Relaxed crystal structures

CrFeCo2B2 (Fmm2), relaxed in PBE:
{"group": "Fmm2", "cell": {"a": 4.17, "b": 7.266, "c": 7.037}, "sites": [["Cr", "4a", 0, 0, 0.162], ["Fe", "4a", 0, 0, 0.8382], ["Co", "8c", 0, 0.3346, 0.0017], ["B", "8b", 0.25, 0.25, 0.2534]]}
